Relaxed structures: Nb2V2PdIn

A uniaxial stress strained Nb2V2PdIn along [010]. Positive strain is tensile. Indices refer to the conventional cell of the ordered crystal (Cmm2). The atoms and the rest of the lattice relaxed, so that the only stress is the imposed one.

Nb2V2PdIn (Cmm2), relaxed in r2SCAN (VASP):
{"group": "Cmm2", "cell": {"a": 3.368, "b": 13.722, "c": 8.492}, "sites": [["In", "2b", 0, 0.5, 0.2487], ["In", "2b", 0, 0.5, 0.7551], ["Nb", "4e", 0, 0.1713, 0.2378], ["Nb", "4e", 0, 0.3314, 0.5094], ["Pd", "2a", 0, 0, 0.5033], ["Pd", "2a", 0, 0, 0.9997], ["V", "4e", 0, 0.1757, 0.7617], ["V", "4e", 0, 0.3283, 0.9877]]}

Nb2V2PdIn (Cmm2), relaxed in PBEsol (VASP):
{"group": "Cmm2", "cell": {"a": 3.323, "b": 13.618, "c": 8.454}, "sites": [["In", "2b", 0, 0.5, 0.2489], ["In", "2b", 0, 0.5, 0.755], ["Nb", "4e", 0, 0.1712, 0.2381], ["Nb", "4e", 0, 0.3315, 0.5089], ["Pd", "2a", 0, 0, 0.0001], ["Pd", "2a", 0, 0, 0.5031], ["V", "4e", 0, 0.1757, 0.7615], ["V", "4e", 0, 0.3283, 0.988]]}

Nb2V2PdIn (Cmm2), -0.8% uniaxial strain along [010], relaxed in r2SCAN (VASP):
{"group": "Cmm2", "cell": {"a": 3.378, "b": 13.611, "c": 8.508}, "sites": [["In", "2b", 0, 0.5, 0.2485], ["In", "2b", 0, 0.5, 0.7553], ["Nb", "4e", 0, 0.1712, 0.2377], ["Nb", "4e", 0, 0.3315, 0.5095], ["Pd", "2a", 0, 0, 0.5035], ["Pd", "2a", 0, 0, 0.9995], ["V", "4e", 0, 0.1755, 0.7619], ["V", "4e", 0, 0.3285, 0.9875]]}

Nb2V2PdIn (Cmm2), -0.8% uniaxial strain along [010], relaxed in PBEsol (VASP):
{"group": "Cmm2", "cell": {"a": 3.334, "b": 13.509, "c": 8.467}, "sites": [["In", "2b", 0, 0.5, 0.2488], ["In", "2b", 0, 0.5, 0.7551], ["Nb", "4e", 0, 0.1712, 0.2379], ["Nb", "4e", 0, 0.3315, 0.509], ["Pd", "2a", 0, 0, 0.5032], ["Pd", "2a", 0, 0, 0.9999], ["V", "4e", 0, 0.1754, 0.7617], ["V", "4e", 0, 0.3285, 0.9878]]}

Nb2V2PdIn (Cmm2), -1.6% uniaxial strain along [010], relaxed in r2SCAN (VASP):
{"group": "Cmm2", "cell": {"a": 3.385, "b": 13.502, "c": 8.53}, "sites": [["In", "2b", 0, 0.5, 0.2483], ["In", "2b", 0, 0.5, 0.7554], ["Nb", "4e", 0, 0.1712, 0.2376], ["Nb", "4e", 0, 0.3315, 0.5095], ["Pd", "2a", 0, 0, 0.5036], ["Pd", "2a", 0, 0, 0.9993], ["V", "4e", 0, 0.1753, 0.7623], ["V", "4e", 0, 0.3288, 0.9873]]}

Nb2V2PdIn (Cmm2), -1.6% uniaxial strain along [010], relaxed in PBEsol (VASP):
{"group": "Cmm2", "cell": {"a": 3.344, "b": 13.4, "c": 8.485}, "sites": [["In", "2b", 0, 0.5, 0.2486], ["In", "2b", 0, 0.5, 0.7552], ["Nb", "4e", 0, 0.1711, 0.2378], ["Nb", "4e", 0, 0.3316, 0.5091], ["Pd", "2a", 0, 0, 0.5034], ["Pd", "2a", 0, 0, 0.9997], ["V", "4e", 0, 0.1752, 0.7619], ["V", "4e", 0, 0.3287, 0.9877]]}

Nb2V2PdIn (Cmm2), -2.4% uniaxial strain along [010], relaxed in r2SCAN (VASP):
{"group": "Cmm2", "cell": {"a": 3.391, "b": 13.392, "c": 8.561}, "sites": [["In", "2b", 0, 0.5, 0.2482], ["In", "2b", 0, 0.5, 0.7556], ["Nb", "4e", 0, 0.1712, 0.2374], ["Nb", "4e", 0, 0.3315, 0.5096], ["Pd", "2a", 0, 0, 0.5038], ["Pd", "2a", 0, 0, 0.9991], ["V", "4e", 0, 0.1752, 0.7627], ["V", "4e", 0, 0.329, 0.987]]}

Nb2V2PdIn (Cmm2), -2.4% uniaxial strain along [010], relaxed in PBEsol (VASP):
{"group": "Cmm2", "cell": {"a": 3.354, "b": 13.291, "c": 8.506}, "sites": [["In", "2b", 0, 0.5, 0.2484], ["In", "2b", 0, 0.5, 0.7554], ["Nb", "4e", 0, 0.1711, 0.2376], ["Nb", "4e", 0, 0.3316, 0.5092], ["Pd", "2a", 0, 0, 0.5036], ["Pd", "2a", 0, 0, 0.9994], ["V", "4e", 0, 0.175, 0.7622], ["V", "4e", 0, 0.3289, 0.9875]]}

Nb2V2PdIn (Cmm2), -2.4% uniaxial strain along [010], other dimensions held, relaxed in r2SCAN (VASP):
{"group": "Cmm2", "cell": {"a": 3.368, "b": 13.392, "c": 8.491}, "sites": [["In", "2b", 0, 0.5, 0.2483], ["In", "2b", 0, 0.5, 0.7554], ["Nb", "4e", 0, 0.171, 0.2376], ["Nb", "4e", 0, 0.3317, 0.5096], ["Pd", "2a", 0, 0, 0.5036], ["Pd", "2a", 0, 0, 0.9992], ["V", "4e", 0, 0.175, 0.7622], ["V", "4e", 0, 0.3291, 0.9874]]}

Nb2V2PdIn (Cmm2), -2.4% uniaxial strain along [010], other dimensions held, relaxed in PBEsol (VASP):
{"group": "Cmm2", "cell": {"a": 3.323, "b": 13.291, "c": 8.454}, "sites": [["In", "2b", 0, 0.5, 0.2485], ["In", "2b", 0, 0.5, 0.7552], ["Nb", "4e", 0, 0.171, 0.2377], ["Nb", "4e", 0, 0.3317, 0.5092], ["Pd", "2a", 0, 0, 0.5034], ["Pd", "2a", 0, 0, 0.9995], ["V", "4e", 0, 0.1749, 0.762], ["V", "4e", 0, 0.329, 0.9877]]}
